Relaxed surfaces of Sr2Cu3O5 (Cmmm)

Miller indices refer to the conventional cell with roughly a = 3.9 Å, b = 19.4 Å, c = 3.5 Å. A slab's termination, or an adsorbate's site, needn't be the most stable one. Unless it was free, the lattice is the bulk crystal's, which may come from another functional.

A (010) slab (6 Cu, 10 O and 4 Sr atoms), relaxed in RPBE:
20
Lattice="5.3716 0 0 -0.5898 5.3391 0 0 0 23.4447" pbc="T T F"
O 1.196 1.334 7.708
O 3.587 4.004 7.708
Cu -0.294 2.669 7.777
Cu 2.097 5.338 7.777
Sr 2.392 2.668 9.653
Sr -0.588 5.338 9.653
O 2.686 0 9.77
O -0.294 2.669 9.77
Cu 2.686 0 11.722
O 1.196 1.334 11.722
Cu -0.295 2.669 11.722
O 3.587 4.004 11.722
O 2.686 0 13.675
O -0.295 2.669 13.675
Sr 5.371 0.001 13.791
Sr 2.39 2.67 13.791
Cu 2.686 0 15.668
O 1.195 1.335 15.736
Cu -0.295 2.67 15.668
O 3.586 4.004 15.736

A (010) slab with H added as an adsorbate (12 Cu, 1 H, 20 O and 8 Sr atoms, net moment 2.9 μB), relaxed in RPBE with the first 24 atoms held:
41
Lattice="4.7818 5.3391 0 -5.9614 5.3391 0 0 0 23.4447" pbc="T T F"
Cu -0.294 2.669 6.527
O -1.784 4.004 6.458
Cu -3.275 5.338 6.527
Cu 2.097 5.338 6.527
O -4.765 6.673 6.458
O 0.607 6.673 6.458
Cu -0.884 8.008 6.527
O -2.374 9.343 6.458
Sr -2.979 2.668 8.404
Sr -5.96 5.338 8.404
Sr -0.588 5.338 8.404
Sr -3.569 8.007 8.404
O -0.294 2.669 8.52
O -3.275 5.339 8.52
O 2.096 5.339 8.52
O -0.884 8.008 8.52
O 1.196 1.334 10.472
Cu -0.295 2.669 10.472
O -1.785 4.004 10.472
O 3.587 4.004 10.472
Cu -3.275 5.339 10.472
Cu 2.096 5.339 10.472
O 0.606 6.674 10.472
Cu -0.884 8.008 10.472
O -0.298 2.671 12.411
O -3.279 5.341 12.415
O -0.917 8.038 12.446
Sr 0.022 0.024 12.506
Sr 2.368 2.643 12.508
Sr -2.963 2.694 12.497
Sr -0.613 5.319 12.498
O 2.134 5.307 12.455
Cu -0.305 2.676 14.419
Cu -3.277 5.334 14.418
Cu 1.979 5.442 14.419
Cu -0.784 7.916 14.431
O 1.189 1.336 14.47
O -1.792 4.005 14.456
O 0.596 6.677 14.619
O -2.357 9.311 14.712
H -2.386 9.3 15.684

A (010) slab with CH3 added as an adsorbate (1 C, 12 Cu, 3 H, 20 O and 8 Sr atoms, net moment 4.4 μB), relaxed in RPBE with the first 24 atoms held:
44
Lattice="4.7818 5.3391 0 -5.9614 5.3391 0 0 0 23.4447" pbc="T T F"
Cu -0.294 2.669 6.527
O -1.784 4.004 6.458
Cu -3.275 5.338 6.527
Cu 2.097 5.338 6.527
O -4.765 6.673 6.458
O 0.607 6.673 6.458
Cu -0.884 8.008 6.527
O -2.374 9.343 6.458
Sr -2.979 2.668 8.404
Sr -5.96 5.338 8.404
Sr -0.588 5.338 8.404
Sr -3.569 8.007 8.404
O -0.294 2.669 8.52
O -3.275 5.339 8.52
O 2.096 5.339 8.52
O -0.884 8.008 8.52
O 1.196 1.334 10.472
Cu -0.295 2.669 10.472
O -1.785 4.004 10.472
O 3.587 4.004 10.472
Cu -3.275 5.339 10.472
Cu 2.096 5.339 10.472
O 0.606 6.674 10.472
Cu -0.884 8.008 10.472
O 2.093 5.341 12.404
Sr -0.573 5.447 12.403
O -0.896 8.018 12.406
Sr 1.699 7.981 12.404
O -0.214 2.594 12.499
O -3.244 5.312 12.489
Sr -3.559 8.011 12.57
Sr -1.182 10.665 12.571
Cu -0.734 3.07 14.199
Cu 2.072 5.36 14.43
O 0.595 6.693 14.433
O 3.569 4.013 14.509
Cu -3.127 5.213 14.543
Cu -0.891 8.014 14.46
O -4.534 6.455 14.709
O -1.861 4.096 15.1
C 1.13 1.368 16.094
H 0.294 2.089 16.18
H -5.146 5.787 16.614
H -3.969 7.148 16.62

A (010) slab (12 Cu, 20 O and 8 Sr atoms, net moment 5.1 μB), relaxed in RPBE with the first 24 atoms held:
40
Lattice="4.7818 5.3391 0 -5.9614 5.3391 0 0 0 23.4447" pbc="T T F"
Cu -0.294 2.669 6.527
O -1.784 4.004 6.458
Cu -3.275 5.338 6.527
Cu 2.097 5.338 6.527
O -4.765 6.673 6.458
O 0.607 6.673 6.458
Cu -0.884 8.008 6.527
O -2.374 9.343 6.458
Sr -2.979 2.668 8.404
Sr -5.96 5.338 8.404
Sr -0.588 5.338 8.404
Sr -3.569 8.007 8.404
O -0.294 2.669 8.52
O -3.275 5.339 8.52
O 2.096 5.339 8.52
O -0.884 8.008 8.52
O 1.196 1.334 10.472
Cu -0.295 2.669 10.472
O -1.785 4.004 10.472
O 3.587 4.004 10.472
Cu -3.275 5.339 10.472
Cu 2.096 5.339 10.472
O 0.606 6.674 10.472
Cu -0.884 8.008 10.472
O -0.295 2.669 12.419
O -3.275 5.339 12.418
O 2.096 5.339 12.418
O -0.884 8.008 12.418
Sr 0 0 12.531
Sr -2.981 2.669 12.531
Sr 2.391 2.669 12.531
Sr -0.59 5.339 12.532
Cu -0.295 2.669 14.438
Cu -3.276 5.338 14.438
Cu 2.096 5.339 14.438
Cu -0.884 8.008 14.438
O 1.196 1.334 14.511
O -1.786 4.003 14.511
O 3.587 4.004 14.511
O 0.606 6.673 14.511

A (010) slab with H added as an adsorbate (12 Cu, 1 H, 20 O and 8 Sr atoms, net moment 5 μB), relaxed in RPBE with the first 24 atoms held:
41
Lattice="4.7818 5.3391 0 -5.9614 5.3391 0 0 0 23.4447" pbc="T T F"
Cu -0.294 2.669 6.527
O -1.784 4.004 6.458
Cu -3.275 5.338 6.527
Cu 2.097 5.338 6.527
O -4.765 6.673 6.458
O 0.607 6.673 6.458
Cu -0.884 8.008 6.527
O -2.374 9.343 6.458
Sr -2.979 2.668 8.404
Sr -5.96 5.338 8.404
Sr -0.588 5.338 8.404
Sr -3.569 8.007 8.404
O -0.294 2.669 8.52
O -3.275 5.339 8.52
O 2.096 5.339 8.52
O -0.884 8.008 8.52
O 1.196 1.334 10.472
Cu -0.295 2.669 10.472
O -1.785 4.004 10.472
O 3.587 4.004 10.472
Cu -3.275 5.339 10.472
Cu 2.096 5.339 10.472
O 0.606 6.674 10.472
Cu -0.884 8.008 10.472
O -0.293 2.668 12.409
O -3.277 5.341 12.409
O 2.06 5.372 12.448
O -0.847 7.976 12.449
Sr 0.022 0.024 12.493
Sr 2.368 2.645 12.493
Sr -2.958 2.695 12.505
Sr -0.615 5.31 12.506
Cu -0.289 2.662 14.445
Cu 2.205 5.242 14.422
Cu -3.284 5.344 14.444
Cu -0.996 8.106 14.421
O 1.194 1.334 14.488
O -1.786 4.004 14.491
O 3.587 4.006 14.619
O 0.6 6.668 14.713
H 0.58 6.652 15.684
